Relaxed structures: P-3m1 PtSe2(0001) on Pmn21 Cu2MgSiS4(010)

4 cells of PtSe2(0001) on 1 of Cu2MgSiS4(010), with [1-100] along [001]; the film is strained by +0.6% and −4.8% in the plane and +3.7% along its normal. The learned potential PET-MAD placed the film on the substrate, for up to three pairs of terminations. DFT then relaxed up to 6 Å on each side of the interface, with the rest of the substrate held and the rest of the film rigid, and the same atoms of each slab alone.

The interface (12 Cu, 6 Mg, 12 Pt, 24 S, 24 Se and 6 Si atoms), relaxed in r2SCAN+rVV10:
84
Lattice="6.1539 0 0 0 7.5068 0 0 0 48" pbc="T T F"
S 0.742 1.722 7.412
S 0.742 5.784 7.414
Cu 2.822 1.859 8.13
Cu 2.821 5.642 8.135
S 4.043 7.505 8.32
Si 0.052 0 8.448
Mg 0.133 3.753 8.645
S 3.796 3.752 8.797
S 0.677 0.004 10.525
Mg 3.14 0.002 10.624
Si 3.122 3.755 10.835
S 0.988 3.755 10.938
Cu 0.01 1.832 11.703
Cu 0.008 5.68 11.701
S 3.891 2.024 11.83
S 3.89 5.487 11.828
S 0.801 1.72 13.874
S 0.801 5.787 13.874
Cu 3.069 1.895 13.976
Cu 3.069 5.612 13.976
S 4.064 0 14.79
Si 0.047 0 14.897
Mg 0.06 3.753 15.041
S 3.762 3.753 15.136
S 0.685 0 16.937
Mg 3.137 0 17.032
Si 3.124 3.753 17.176
S 0.987 3.753 17.283
Cu 6.146 1.858 18.097
Cu 6.146 5.648 18.097
S 3.878 2.034 18.2
S 3.878 5.473 18.2
S 0.785 1.714 20.275
Cu 3.044 1.88 20.337
Cu 3.045 5.627 20.337
S 0.785 5.793 20.275
S 4.048 0 21.131
Si 0.021 0 21.304
Mg 0.029 3.754 21.431
S 3.731 3.753 21.427
S 0.662 0.001 23.371
Mg 3.112 0.001 23.361
Si 3.147 3.754 23.478
S 0.994 3.755 23.674
Cu 6.115 1.899 24.469
S 3.859 2.025 24.466
S 3.858 5.484 24.466
Cu 6.115 5.611 24.47
Se 0.105 1.864 26.949
Se 0.105 5.65 26.949
Se 3.091 0.004 27.007
Se 3.077 3.757 27.029
Pt 5.226 0.004 28.292
Pt 5.224 3.757 28.271
Pt 2.152 1.878 28.369
Pt 2.152 5.637 28.369
Se 4.268 1.889 29.645
Se 4.268 5.626 29.645
Se 1.123 0.004 29.702
Se 1.133 3.758 29.676
Se 3.315 0.002 32.522
Se 0.238 1.879 32.522
Se 3.315 3.756 32.522
Se 0.238 5.633 32.522
Pt 5.403 0.003 33.875
Pt 2.326 1.88 33.875
Pt 5.403 3.757 33.875
Pt 2.326 5.633 33.875
Se 1.336 0.004 35.228
Se 4.413 1.881 35.228
Se 1.336 3.757 35.228
Se 4.413 5.634 35.228
Se 0.414 1.872 37.994
Se 3.491 3.749 37.994
Se 0.414 5.625 37.994
Se 3.491 7.502 37.994
Pt 2.506 1.872 39.33
Pt 5.583 3.749 39.33
Pt 2.506 5.626 39.33
Pt 5.583 7.503 39.33
Se 4.599 1.873 40.688
Se 1.522 3.749 40.688
Se 4.599 5.626 40.688
Se 1.522 7.503 40.688

The slab of Pmn21 Cu2MgSiS4(010) alone (12 Cu, 6 Mg, 24 S and 6 Si atoms), relaxed in r2SCAN+rVV10:
48
Lattice="6.1539 0 0 0 7.5068 0 0 0 30.72" pbc="T T F"
S 0.742 1.722 6.736
S 0.742 5.784 6.738
Cu 2.822 1.859 7.454
Cu 2.821 5.642 7.459
S 4.043 7.505 7.644
Si 0.052 0 7.772
Mg 0.133 3.753 7.968
S 3.796 3.752 8.12
S 0.677 0.004 9.848
Mg 3.14 0.002 9.947
Si 3.122 3.755 10.159
S 0.988 3.755 10.262
Cu 0.01 1.832 11.026
Cu 0.008 5.68 11.024
S 3.891 2.024 11.153
S 3.89 5.487 11.152
S 0.801 1.72 13.197
S 0.801 5.787 13.197
Cu 3.069 1.895 13.3
Cu 3.069 5.612 13.3
S 4.064 0 14.114
Si 0.047 0 14.221
Mg 0.06 3.753 14.365
S 3.762 3.753 14.46
S 0.685 0 16.26
Mg 3.137 0 16.356
Si 3.124 3.753 16.5
S 0.987 3.753 16.606
Cu 6.146 1.858 17.421
Cu 6.146 5.648 17.421
S 3.878 2.034 17.523
S 3.878 5.473 17.523
S 0.81 1.728 19.573
S 0.811 5.777 19.573
Cu 3.081 1.908 19.691
Cu 3.081 5.596 19.691
S 4.067 7.506 20.479
Si 0.048 7.506 20.57
Mg 0.056 3.753 20.774
S 3.744 3.752 20.871
S 0.719 7.506 22.617
Mg 3.207 0.001 22.761
Si 3.143 3.754 22.946
S 0.969 3.752 23.07
Cu 5.921 1.899 23.299
Cu 5.921 5.605 23.298
S 3.825 2.027 23.985
S 3.825 5.481 23.984

The strained slab of P-3m1 PtSe2(0001) alone (12 Pt and 24 Se atoms), relaxed in r2SCAN+rVV10:
36
Lattice="6.1539 0 0 0 7.5068 0 0 0 26.88" pbc="T T F"
Se 3.142 0.003 6.583
Se 0.065 1.88 6.583
Se 3.142 3.756 6.583
Se 0.065 5.633 6.583
Pt 5.233 0.003 7.933
Pt 2.156 1.88 7.933
Pt 5.233 3.756 7.933
Pt 2.156 5.633 7.933
Se 1.169 0.003 9.267
Se 4.246 1.88 9.267
Se 1.169 3.757 9.267
Se 4.246 5.633 9.267
Se 3.322 0.006 12.086
Se 0.245 1.883 12.086
Se 3.322 3.759 12.086
Se 0.245 5.636 12.086
Pt 5.411 0.007 13.44
Pt 2.334 1.883 13.44
Pt 5.411 3.76 13.44
Pt 2.334 5.637 13.44
Se 1.344 0.007 14.793
Se 4.421 1.884 14.793
Se 1.344 3.761 14.793
Se 4.421 5.637 14.793
Se 0.422 1.875 17.558
Se 3.498 3.752 17.558
Se 0.422 5.629 17.558
Se 3.498 7.505 17.558
Pt 2.514 1.876 18.894
Pt 5.591 3.752 18.894
Pt 2.514 5.629 18.894
Pt 5.591 7.506 18.894
Se 4.606 1.876 20.252
Se 1.53 3.753 20.252
Se 4.606 5.629 20.252
Se 1.53 7.506 20.252
